Relaxed structures: I4/mmm In(110) on Fm-3m NdTe(100)

9 cells of In(110) on 5 of NdTe(100), with [1-1-1] along [01-3]; the film is strained by +1.0% and +0.1% in the plane and −0.9% along its normal. The learned potential PET-MAD placed the film on the substrate, for up to three pairs of terminations. DFT then relaxed up to 6 Å on each side of the interface, with the rest of the substrate held and the rest of the film rigid, and the same atoms of each slab alone.

The interface (In45Nd20Te20), relaxed in r2SCAN+rVV10:
85
Lattice="4.4823 8.9645 0 -8.9645 4.4823 0 0 0 35.84" pbc="T T F"
Te -8.961 4.481 6.671
Te -4.478 4.481 6.671
Te 0.004 4.481 6.671
Te -4.478 8.964 6.671
Te 0.004 8.964 6.671
Nd -2.237 2.242 7.125
Nd -6.719 6.724 7.125
Nd -2.237 6.724 7.125
Nd 2.246 6.724 7.125
Nd -2.237 11.206 7.125
Nd -4.482 4.479 10.038
Nd 0 4.479 10.038
Nd -4.482 8.961 10.038
Nd 0 8.961 10.038
Nd -4.482 13.443 10.038
Te -2.24 2.238 10.218
Te -6.722 6.72 10.218
Te -2.24 6.72 10.218
Te 2.242 6.72 10.218
Te -2.24 11.202 10.218
Nd -2.219 2.257 13.328
Nd -6.697 6.738 13.332
Nd -2.22 6.738 13.329
Nd 2.264 6.737 13.33
Nd -2.217 11.221 13.328
Te -8.942 4.498 13.38
Te -4.459 4.497 13.368
Te 0.023 4.495 13.379
Te -4.458 8.979 13.372
Te 0.023 8.978 13.374
Te -2.184 2.284 16.42
Te -6.656 6.761 16.43
Te -2.189 6.769 16.42
Te 2.296 6.756 16.416
Te -2.172 11.252 16.415
Nd -8.902 4.518 17.237
Nd 0.048 4.522 17.235
Nd -4.414 4.521 17.29
Nd -4.418 9.016 17.265
Nd 0.073 9.016 17.25
In 0.112 2.239 19.741
In -2.174 4.521 19.732
In -0.023 6.798 19.713
In -6.669 8.965 19.702
In 2.306 8.953 19.719
In -2.152 9.102 19.701
In -4.36 2.235 19.836
In -6.664 4.527 19.776
In -4.394 6.763 19.775
In -4.353 11.318 19.754
In 2.276 6.842 21.861
In -1.977 1.879 22.034
In -0.039 4.576 21.967
In -4.603 8.972 22.022
In -2.116 11.31 21.988
In -4.17 4.553 22.083
In -6.83 6.55 22.188
In -1.787 7.526 22.202
In -0.125 1.282 24.634
In -3.113 2.776 24.634
In -6.101 4.27 24.634
In 1.369 4.27 24.634
In -1.619 5.764 24.634
In -4.607 7.258 24.634
In 2.863 7.258 24.634
In -0.125 8.752 24.634
In -3.113 10.246 24.634
In -0.871 3.518 26.948
In -3.859 5.012 26.948
In -6.847 6.506 26.948
In 0.623 6.506 26.948
In -2.365 8 26.948
In -5.353 9.494 26.948
In 2.117 9.494 26.948
In -0.871 10.988 26.948
In -3.859 12.482 26.948
In -0.124 1.281 29.263
In -3.112 2.775 29.263
In -6.1 4.269 29.263
In 1.37 4.269 29.263
In -1.618 5.763 29.263
In -4.606 7.257 29.263
In 2.864 7.257 29.263
In -0.124 8.751 29.263
In -3.112 10.245 29.263

The strained slab of I4/mmm In(110) alone (In45), relaxed in r2SCAN+rVV10:
45
Lattice="4.4823 8.9645 0 -8.9645 4.4823 0 0 0 22.4" pbc="T T F"
In 0.712 1.463 6.398
In -2.283 2.976 6.399
In -5.264 4.466 6.397
In 2.212 4.456 6.395
In -0.78 5.959 6.401
In -3.75 7.448 6.401
In 3.695 7.45 6.401
In 0.716 8.954 6.396
In -2.274 10.438 6.395
In -0.018 3.716 8.827
In -3.008 5.213 8.838
In -5.994 6.708 8.83
In 1.474 6.705 8.831
In -1.505 8.207 8.836
In -4.502 9.693 8.83
In 2.968 9.7 8.834
In -0.023 11.193 8.832
In -3.009 12.678 8.833
In -2.236 2.98 11.209
In -5.224 4.474 11.209
In -8.212 5.968 11.209
In -0.742 5.968 11.209
In -3.73 7.463 11.209
In -6.718 8.957 11.209
In 0.752 8.957 11.209
In -2.236 10.451 11.209
In -5.224 11.945 11.209
In 0.006 3.722 13.523
In -2.982 5.216 13.523
In -5.97 6.71 13.523
In 1.5 6.71 13.523
In -1.488 8.204 13.523
In -4.476 9.698 13.523
In 2.994 9.698 13.523
In 0.006 11.192 13.523
In -2.982 12.686 13.523
In -2.235 2.979 15.838
In -5.223 4.473 15.838
In -8.211 5.967 15.838
In -0.741 5.967 15.838
In -3.729 7.461 15.838
In -6.717 8.955 15.838
In 0.754 8.955 15.838
In -2.235 10.449 15.838
In -5.223 11.943 15.838
